Relaxed structures from a DFT study of these cases:
- solid C12H28GeN2S3 (SMILES CN(C)CC(C)(C)[S][Ge]1([S-])[S]C(C)(C)C[N+]1(C)C); molecular crystal, 4 formula units per primitive cell
- gaseous C12H28GeN2S3 (SMILES CN(C)CC(C)(C)[S][Ge]1([S-])[S]C(C)(C)C[N+]1(C)C); 4 formula units per primitive cell

They can include metastable forms, forms that only their symmetry keeps from distorting, and reference structures, such as a clean host or a free molecule. Many lattices were held, and may come from another functional.

The crystal (C12H28GeN2S3), relaxed in rev-vdW-DF2 with the lattice free:
{"group": "P2_1/c", "cell": {"a": 7.788, "b": 18.998, "c": 12.14, "beta": 109.83}, "sites": [["C", "4e", 0.0759, 0.1929, 0.1337], ["C", "4e", 0.0968, 0.0442, 0.7402], ["C", "4e", 0.1018, 0.5493, 0.8417], ["C", "4e", 0.1598, 0.1164, 0.7956], ["C", "4e", 0.179, 0.6525, 0.5304], ["C", "4e", 0.2121, 0.0185, 0.6661], ["C", "4e", 0.2175, 0.7497, 0.4064], ["C", "4e", 0.4268, 0.7452, 0.4383], ["C", "4e", 0.4487, 0.5552, 0.1422], ["C", "4e", 0.4682, 0.2452, 0.4305], ["C", "4e", 0.4839, 0.6955, 0.8719], ["C", "4e", 0.4896, 0.509, 0.677], ["Ge", "4e", 0.2119, 0.6146, 0.2905], ["H", "4e", 0.0688, 0.1357, 0.8414], ["H", "4e", 0.0904, 0.6074, 0.5301], ["H", "4e", 0.11, 0.5857, 0.9144], ["H", "4e", 0.1153, 0.2296, 0.0758], ["H", "4e", 0.1171, 0.2134, 0.2235], ["H", "4e", 0.1245, 0.5131, 0.0925], ["H", "4e", 0.143, 0.1419, 0.1347], ["H", "4e", 0.1531, 0.0028, 0.3781], ["H", "4e", 0.1548, 0.1546, 0.726], ["H", "4e", 0.1569, 0.732, 0.8151], ["H", "4e", 0.1642, 0.6932, 0.5919], ["H", "4e", 0.1855, 0.7119, 0.9654], ["H", "4e", 0.1891, 0.5697, 0.794], ["H", "4e", 0.2595, 0.0652, 0.6293], ["H", "4e", 0.2987, 0.1154, 0.8595], ["H", "4e", 0.3207, 0.2406, 0.4151], ["H", "4e", 0.3208, 0.6343, 0.5565], ["H", "4e", 0.3459, 0.5878, 0.0781], ["H", "4e", 0.3671, 0.1952, 0.6075], ["H", "4e", 0.3703, 0.0256, 0.1415], ["H", "4e", 0.4171, 0.7015, 0.7767], ["H", "4e", 0.4313, 0.0875, 0.3115], ["H", "4e", 0.4449, 0.6441, 0.899], ["H", "4e", 0.446, 0.5576, 0.7105], ["H", "4e", 0.4578, 0.0223, 0.8937], ["H", "4e", 0.4868, 0.6965, 0.1009], ["H", "4e", 0.4887, 0.2113, 0.8771], ["H", "4e", 0.4918, 0.5116, 0.0968], ["N", "4e", 0.1241, 0.6823, 0.4108], ["N", "4e", 0.3686, 0.5272, 0.2271], ["S", "4e", 0.0513, 0.6569, 0.1243], ["S", "4e", 0.1093, 0.518, 0.3611], ["S", "4e", 0.4926, 0.6589, 0.3917]]}

A free molecule (12 C, 1 Ge, 28 H, 2 N and 3 S atoms), relaxed in rev-vdW-DF2:
46
pbc="F F F"
H 1.481 -2.382 -3.16
H -0.165 -1.666 -2.912
H 0.482 -2.843 -1.735
H 3.321 -1.632 -1.541
H 2.8 -0.609 -0.148
H 2.206 -2.286 -0.296
H 1.741 2.684 -3.635
H 1.612 3.685 -2.161
H 0.258 2.614 -2.632
H 3.929 1.838 -2.673
H 3.981 0.969 -1.114
H 3.7 2.725 -1.145
H -2.581 -1.96 3.931
H -0.946 -1.244 3.948
H -1.163 -2.955 3.513
H -3.758 -2.501 1.752
H -2.399 -3.613 1.426
H -2.85 -2.379 0.212
H 2.45 -0.031 -3.182
H 0.709 0.386 -3.097
H -1.16 1.435 3.558
H 0.068 2.079 2.419
H 0.091 0.346 2.847
H -2.814 2.503 1.916
H -2.742 1.93 0.199
H -1.417 2.928 0.861
H -3.069 -0.172 0.894
H -3.001 0.081 2.668
S -1.859 0.169 -1.735
S 1.28 1.626 -0.056
S -0.131 -1.73 1.129
N 1.316 -0.915 -1.622
C 0.748 -2.022 -2.415
C 2.486 -1.385 -0.857
C 1.353 2.71 -2.6
C 3.484 1.779 -1.665
C -1.602 -1.95 3.421
C -2.758 -2.582 1.289
C 1.618 0.233 -2.497
C 1.968 1.567 -1.781
C -1.795 -1.583 1.943
C -0.559 1.21 2.657
C -2.155 2.15 1.101
C -2.4 -0.162 1.768
N -1.438 0.927 1.508
Ge -0.32 0.029 -0.299
